Relaxed structures: I-4 ZnIn2Se4(100) on F-43m GaAs(110)

1 cell of ZnIn2Se4(100) on 3 of GaAs(110), with [010] along [001]; the film is strained by +3.8% and −1.0% in the plane and −1.3% along its normal. The learned potential PET-MAD placed the film on the substrate, for up to three pairs of terminations. DFT then relaxed up to 6 Å on each side of the interface, with the rest of the substrate held and the rest of the film rigid, and the same atoms of each slab alone.

The interface (36 As, 36 Ga, 16 In, 32 Se and 8 Zn atoms), relaxed in r2SCAN+rVV10:
128
Lattice="0 5.6497 0 -11.9848 0 0 0 0 60.48" pbc="T T F"
As -7.998 1.229 7.147
As -4.003 1.229 7.147
As -0.008 1.229 7.147
Ga -9.995 2.421 7.816
Ga -6 2.421 7.816
Ga -2.005 2.421 7.816
Ga -7.991 0.015 9.3
Ga -3.996 0.015 9.3
Ga -0.001 0.015 9.3
As -9.99 4.246 9.4
As -5.995 4.246 9.4
As -2 4.246 9.4
As -7.991 1.387 11.366
As -3.996 1.387 11.366
As -0.001 1.387 11.366
Ga -9.987 2.811 11.398
Ga -5.992 2.811 11.398
Ga -1.998 2.811 11.398
Ga -7.99 0 13.379
Ga -3.995 0 13.379
Ga 0 0 13.379
As -9.987 4.237 13.379
As -5.992 4.237 13.379
As -1.997 4.237 13.379
As -7.99 1.412 15.377
As -3.995 1.412 15.377
As 0 1.412 15.377
Ga -9.987 2.825 15.377
Ga -5.992 2.825 15.377
Ga -1.997 2.825 15.377
Ga -7.99 0 17.374
Ga -3.995 0 17.374
Ga 0 0 17.374
As -9.987 4.237 17.374
As -5.992 4.237 17.374
As -1.997 4.237 17.374
As -7.99 1.412 19.372
As -3.995 1.412 19.372
As 0 1.412 19.372
Ga -9.987 2.825 19.372
Ga -5.992 2.825 19.372
Ga -1.997 2.825 19.372
Ga -7.99 0 21.369
Ga -3.995 0 21.369
Ga 0 0 21.369
As -9.987 4.237 21.369
As -5.992 4.237 21.369
As -1.997 4.237 21.369
As -7.99 1.412 23.367
As -3.995 1.412 23.367
As 0 1.412 23.367
Ga -9.987 2.825 23.367
Ga -5.992 2.825 23.367
Ga -1.997 2.825 23.367
As -9.973 4.249 25.344
Ga -4.014 5.615 25.325
Ga -7.99 0.003 25.351
As -6.016 4.207 25.406
As -2.001 4.221 25.379
Ga -11.977 5.648 25.369
As -4.035 1.371 27.303
As -11.914 1.463 27.331
As -8.043 1.396 27.379
Ga -6.025 2.768 27.425
Ga -1.988 2.75 27.369
Ga -9.995 2.948 27.405
Ga -8.092 5.246 29.014
As -1.92 4.508 29.085
Ga -4.186 5.483 29.189
Ga -11.745 0.142 29.383
As -10.045 4.037 29.606
As -6.092 4.001 29.572
Se -3.969 1.371 30.975
Se -1.498 3.748 31.281
In -11.771 1.674 31.678
Zn -5.936 2.61 31.764
In -3.03 5.346 32.677
Se -7.547 1.06 32.968
Se -10.51 3.732 33.169
Se -4.665 3.626 33.62
Se -1.272 1.112 33.837
In -9.02 2.379 34.757
Zn -11.879 5.006 34.781
In -6.182 5.35 34.77
Se -1.57 3.678 36.02
Se -4.454 1.126 36.108
Se -10.423 0.728 36.258
Se -7.545 3.836 36.376
In 0 2.337 37.58
Zn -5.981 2.355 37.583
In -2.99 5.166 37.6
Se -7.531 0.883 38.806
Se -10.435 3.928 38.932
Se -4.43 3.553 39.074
Se -1.553 1.011 39.192
In -8.983 2.341 40.416
Zn -11.974 5.18 40.399
In -5.992 5.162 40.396
Se -1.539 3.708 41.622
Se -4.442 1.104 41.748
Se -10.423 0.728 41.89
Se -7.545 3.836 42.008
In 0 2.337 43.212
Zn -5.981 2.355 43.215
In -2.99 5.166 43.232
Se -7.531 0.883 44.438
Se -10.435 3.928 44.564
Se -4.43 3.553 44.706
Se -1.553 1.011 44.824
In -8.983 2.341 46.048
Zn -11.974 5.18 46.032
In -5.992 5.162 46.028
Se -1.539 3.708 47.254
Se -4.442 1.104 47.38
Se -10.423 0.728 47.523
Se -7.545 3.836 47.64
Zn -5.961 2.335 48.836
In -0.003 2.353 48.841
In -2.978 5.18 48.869
Se -7.63 1.027 50.072
Se -10.352 3.858 50.158
Se -4.432 3.576 50.373
Se -1.527 0.988 50.486
In -6.494 4.802 51.329
Zn -11.551 5.501 51.41
In -9.116 2.322 51.966
Se -10.64 0.841 53.291
Se -7.427 3.696 53.344

The strained slab of I-4 ZnIn2Se4(100) alone (16 In, 32 Se and 8 Zn atoms), relaxed in r2SCAN+rVV10:
56
Lattice="0 5.6497 0 -11.9848 0 0 0 0 38.4" pbc="T T F"
Se -4.672 1.004 7.726
Se -1.432 3.82 7.672
In -3.134 5.177 9.029
Zn -5.543 2.007 9.619
In -0.53 2.687 9.684
Se -7.532 0.886 10.524
Se -10.436 3.897 10.642
Se -1.653 0.818 10.946
Se -4.347 3.651 10.872
In -8.984 2.317 12.164
In -6.014 5.149 12.151
Zn -11.951 5.169 12.159
Se -1.545 3.683 13.377
Se -4.459 1.104 13.507
Se -10.436 0.719 13.641
Se -7.558 3.826 13.759
Zn -5.994 2.346 14.966
In -0.013 2.327 14.963
In -3.003 5.156 14.983
Se -7.544 0.873 16.189
Se -10.447 3.918 16.315
Se -4.443 3.543 16.457
Se -1.566 1.001 16.575
In -8.996 2.331 17.799
In -6.005 5.152 17.779
Zn -0.002 5.17 17.782
Se -1.552 3.698 19.005
Se -4.455 1.094 19.131
Se -10.436 0.719 19.273
Se -7.558 3.826 19.391
Zn -5.994 2.346 20.599
In -0.013 2.327 20.595
In -3.003 5.156 20.615
Se -7.544 0.873 21.821
Se -10.447 3.918 21.947
Se -4.443 3.543 22.09
Se -1.566 1.001 22.207
In -8.996 2.331 23.431
In -6.005 5.152 23.411
Zn -0.002 5.17 23.415
Se -1.552 3.698 24.637
Se -4.455 1.094 24.763
Se -10.436 0.719 24.906
Se -7.558 3.826 25.023
Zn -5.974 2.325 26.219
In -0.015 2.343 26.225
In -2.991 5.17 26.253
Se -7.643 1.017 27.455
Se -10.365 3.848 27.541
Se -4.444 3.566 27.757
Se -1.54 0.978 27.869
In -6.507 4.792 28.712
Zn -11.564 5.491 28.793
In -9.129 2.312 29.349
Se -10.653 0.831 30.674
Se -7.44 3.687 30.727
